Relaxed surfaces of Hf4N5 (C2/m)

Miller indices refer to the conventional cell with roughly a = 10.5 Å, b = 3.2 Å, c = 7.8 Å, beta = 119.5°. A slab's termination, or an adsorbate's site, needn't be the most stable one. Unless it was free, the lattice is the bulk crystal's, which may come from another functional.

A (201) slab (12 Hf and 15 N atoms), relaxed in RPBE:
27
Lattice="3.2154 0 0 1.6077 11.8552 0 0 0 23.5644" pbc="T T F"
N 3.215 0.917 7.55
Hf 3.215 11.518 8.005
N 1.608 9.815 8.053
Hf 3.215 8.423 8.556
N 1.608 6.772 8.7
Hf 3.215 5.249 9.035
Hf 3.215 2.042 9.244
N 1.608 3.684 9.192
N 1.608 0.647 9.852
N 3.215 8.603 10.587
N 3.215 5.544 11.122
Hf 1.608 7.177 11.082
Hf 1.608 3.995 11.642
N 3.215 2.429 11.782
Hf 1.608 0.862 11.923
N 1.608 11.168 12.442
Hf 3.215 9.536 12.482
N 1.608 8.109 12.977
N 1.608 4.21 13.712
Hf 3.215 2.815 14.32
N 1.608 1.173 14.373
Hf 1.608 11.463 14.529
N 3.215 9.94 14.864
Hf 1.608 8.289 15.008
N 3.215 6.897 15.512
Hf 1.608 5.195 15.559
N 3.215 3.94 16.014

A (201) slab with O added as an adsorbate (24 Hf, 30 N and 1 O atoms), relaxed in RPBE with the first 28 atoms held:
55
Lattice="6.4309 0 0 1.6077 11.8552 0 0 0 23.5644" pbc="T T F"
N 3.215 0.917 6.3
N 6.431 0.917 6.3
N 1.608 9.815 6.803
N 4.823 9.815 6.803
Hf 3.215 11.518 6.755
Hf 6.431 11.518 6.755
Hf 3.215 8.423 7.306
Hf 6.431 8.423 7.306
N 1.608 6.772 7.45
N 4.823 6.772 7.45
Hf 3.215 5.249 7.785
Hf 6.431 5.249 7.785
N 1.608 3.684 7.942
N 4.823 3.684 7.942
Hf 3.215 2.042 7.994
Hf 6.431 2.042 7.994
N 1.608 0.647 8.602
N 4.823 0.647 8.602
N 3.215 8.603 9.337
N 6.431 8.603 9.337
Hf 1.608 7.177 9.832
Hf 4.823 7.177 9.832
N 3.215 5.544 9.872
N 6.431 5.544 9.872
Hf 1.608 3.995 10.392
Hf 4.823 3.995 10.392
N 3.215 2.429 10.532
N 6.431 2.429 10.532
Hf 1.585 0.854 10.683
Hf 4.846 0.855 10.683
N 4.823 11.21 11.146
Hf 3.169 9.583 11.232
Hf 6.478 9.583 11.231
N 1.608 11.189 11.183
N 4.823 8.1 11.651
N 1.608 8.167 11.7
N 1.608 4.213 12.447
N 4.824 4.213 12.457
Hf 3.215 2.835 13.087
Hf 6.433 2.809 13.108
N 1.605 1.182 13.157
N 4.827 1.182 13.159
Hf 4.823 11.478 13.225
N 3.362 9.921 13.367
N 6.285 9.921 13.368
Hf 1.607 11.393 13.601
Hf 4.823 8.282 13.669
Hf 1.608 8.43 13.97
Hf 4.825 5.221 14.315
Hf 1.608 5.263 14.271
N 3.201 6.949 14.261
N 6.446 6.948 14.262
N 3.208 3.995 14.75
N 6.44 3.99 14.754
O 1.608 10.192 15.172

A (201) slab with O added as an adsorbate (24 Hf, 30 N and 1 O atoms), relaxed in RPBE with the first 28 atoms held:
55
Lattice="6.4309 0 0 1.6077 11.8552 0 0 0 23.5644" pbc="T T F"
N 3.215 0.917 6.3
N 6.431 0.917 6.3
N 1.608 9.815 6.803
N 4.823 9.815 6.803
Hf 3.215 11.518 6.755
Hf 6.431 11.518 6.755
Hf 3.215 8.423 7.306
Hf 6.431 8.423 7.306
N 1.608 6.772 7.45
N 4.823 6.772 7.45
Hf 3.215 5.249 7.785
Hf 6.431 5.249 7.785
N 1.608 3.684 7.942
N 4.823 3.684 7.942
Hf 3.215 2.042 7.994
Hf 6.431 2.042 7.994
N 1.608 0.647 8.602
N 4.823 0.647 8.602
N 3.215 8.603 9.337
N 6.431 8.603 9.337
Hf 1.608 7.177 9.832
Hf 4.823 7.177 9.832
N 3.215 5.544 9.872
N 6.431 5.544 9.872
Hf 1.608 3.995 10.392
Hf 4.823 3.995 10.392
N 3.215 2.429 10.532
N 6.431 2.429 10.532
Hf 1.642 0.833 10.699
Hf 4.789 0.832 10.698
N 4.823 11.137 11.029
Hf 3.251 9.609 11.222
Hf 6.395 9.608 11.221
N 1.608 11.179 11.222
N 1.607 8.121 11.669
N 4.823 8.152 11.7
N 1.618 4.205 12.444
N 4.813 4.203 12.444
Hf 6.431 2.806 13.049
N 1.576 1.186 13.064
N 4.855 1.185 13.064
Hf 3.215 2.797 13.08
Hf 1.607 11.476 13.301
N 3.172 9.897 13.518
N 6.474 9.897 13.519
Hf 1.608 8.267 13.698
Hf 4.823 8.26 13.748
Hf 4.823 11.498 13.773
N 3.222 6.891 14.211
N 6.424 6.889 14.209
Hf 1.607 5.184 14.303
Hf 4.824 5.184 14.302
N 3.214 3.949 14.743
N 6.432 3.947 14.734
O 4.822 11.653 15.572
